Relaxed structures: Im-3m Nb(110) on Im-3m W(110)

8 cells of Nb(110) on 9 of W(110), with [1-1-2] along [1-15]; the film is strained by +1.7% and +1.7% in the plane and −2.6% along its normal. The learned potential PET-MAD placed the film on the substrate, for up to three pairs of terminations. DFT then relaxed up to 6 Å on each side of the interface, with the rest of the substrate held and the rest of the film rigid, and the same atoms of each slab alone.

The interface (Nb40W54), relaxed in r2SCAN+rVV10:
94
Lattice="-2.7356 -7.7376 0 8.2069 0 0 0 0 35.84" pbc="T T F"
W -1.823 -6.445 6.678
W 0.913 -6.445 6.678
W 3.648 -6.445 6.678
W 0.001 -3.866 6.678
W 2.737 -3.866 6.678
W 5.472 -3.866 6.678
W 1.825 -1.287 6.678
W 4.56 -1.287 6.678
W 7.296 -1.287 6.678
W -2.734 -7.736 8.829
W 0.001 -7.736 8.829
W 2.737 -7.736 8.829
W -0.911 -5.157 8.829
W 1.825 -5.157 8.829
W 4.561 -5.157 8.829
W 0.913 -2.578 8.829
W 3.649 -2.578 8.829
W 6.384 -2.578 8.829
W -1.824 -6.448 11.057
W 0.912 -6.448 11.057
W 3.647 -6.448 11.057
W 0 -3.869 11.057
W 2.736 -3.869 11.057
W 5.471 -3.869 11.057
W 1.824 -1.29 11.057
W 4.559 -1.29 11.057
W 7.295 -1.29 11.057
W -0.908 -5.157 13.29
W 1.821 -5.156 13.293
W 4.557 -5.156 13.291
W 0.914 -2.578 13.292
W 3.646 -2.581 13.291
W 6.384 -2.58 13.292
W 0.003 -0.003 13.291
W 2.739 -0.003 13.293
W 5.468 -0.003 13.29
W 3.641 -6.453 15.506
W -1.815 -6.445 15.506
W 0.912 -6.449 15.529
W -0.007 -3.858 15.529
W 2.718 -3.861 15.529
W 5.462 -3.87 15.508
W 1.842 -1.299 15.529
W 4.568 -1.302 15.529
W 7.306 -1.29 15.509
W -2.615 -7.674 17.709
W 4.441 -5.221 17.706
W -0.956 -5.1 17.722
W 5.517 -0.062 17.722
W 1.719 -5.156 17.785
W 3.643 -2.65 17.779
W 6.385 -2.579 17.777
W 0.918 -2.511 17.782
W 2.842 -0.007 17.783
Nb 5.225 -4.841 20.127
Nb 2.488 -3.986 20.127
Nb -0.363 -3.277 20.142
Nb 4.933 -1.907 20.144
Nb 2.08 -1.19 20.128
Nb 7.548 -0.349 20.126
Nb 2.27 -6.821 20.175
Nb -0.44 -6.096 20.175
Nb 6.413 -4.05 22.427
Nb 6.361 -1.135 22.428
Nb -1.864 -6.968 22.478
Nb 3.696 -5.955 22.477
Nb 0.968 -5.01 22.492
Nb 3.665 -3.053 22.462
Nb 0.903 -2.131 22.463
Nb 3.6 -0.174 22.491
Nb 2.284 -6.945 24.695
Nb -0.452 -5.978 24.695
Nb 5.02 -5.011 24.695
Nb 2.284 -4.044 24.695
Nb -0.452 -3.077 24.695
Nb 5.02 -2.109 24.695
Nb 2.284 -1.142 24.695
Nb 7.755 -0.175 24.695
Nb -1.822 -6.946 26.993
Nb 3.649 -5.979 26.993
Nb 0.913 -5.011 26.993
Nb 6.385 -4.044 26.993
Nb 3.649 -3.077 26.993
Nb 0.913 -2.11 26.993
Nb 6.385 -1.143 26.993
Nb 3.649 -0.175 26.993
Nb 2.279 -6.95 29.167
Nb -0.457 -5.983 29.167
Nb 5.014 -5.016 29.167
Nb 2.279 -4.048 29.167
Nb -0.457 -3.081 29.167
Nb 5.014 -2.114 29.167
Nb 2.279 -1.147 29.167
Nb 7.75 -0.18 29.167

The strained slab of Im-3m Nb(110) alone (Nb40), relaxed in r2SCAN+rVV10:
40
Lattice="-2.7356 -7.7376 0 8.2069 0 0 0 0 22.4" pbc="T T F"
Nb 2.274 -6.963 6.749
Nb -0.459 -5.996 6.749
Nb 5.011 -5.026 6.749
Nb 2.275 -4.058 6.748
Nb -0.46 -3.092 6.747
Nb 5.012 -2.128 6.747
Nb 2.275 -1.161 6.747
Nb 7.747 -0.194 6.749
Nb -1.82 -6.958 8.957
Nb 3.651 -5.99 8.956
Nb 0.915 -5.023 8.957
Nb 6.387 -4.056 8.957
Nb 3.651 -3.088 8.957
Nb 0.915 -2.121 8.957
Nb 6.387 -1.155 8.957
Nb 3.651 -0.188 8.957
Nb 2.29 -6.953 11.201
Nb -0.446 -5.986 11.201
Nb 5.025 -5.019 11.201
Nb 2.29 -4.051 11.201
Nb -0.446 -3.084 11.201
Nb 5.025 -2.117 11.201
Nb 2.29 -1.15 11.201
Nb 7.761 -0.182 11.201
Nb -1.817 -6.953 13.498
Nb 3.655 -5.986 13.498
Nb 0.919 -5.019 13.498
Nb 6.39 -4.052 13.498
Nb 3.654 -3.084 13.498
Nb 0.919 -2.117 13.498
Nb 6.39 -1.15 13.498
Nb 3.655 -0.183 13.498
Nb 2.284 -6.958 15.672
Nb -0.452 -5.99 15.672
Nb 5.02 -5.023 15.672
Nb 2.284 -4.056 15.672
Nb -0.452 -3.089 15.672
Nb 5.02 -2.122 15.672
Nb 2.284 -1.154 15.672
Nb 7.755 -0.187 15.672
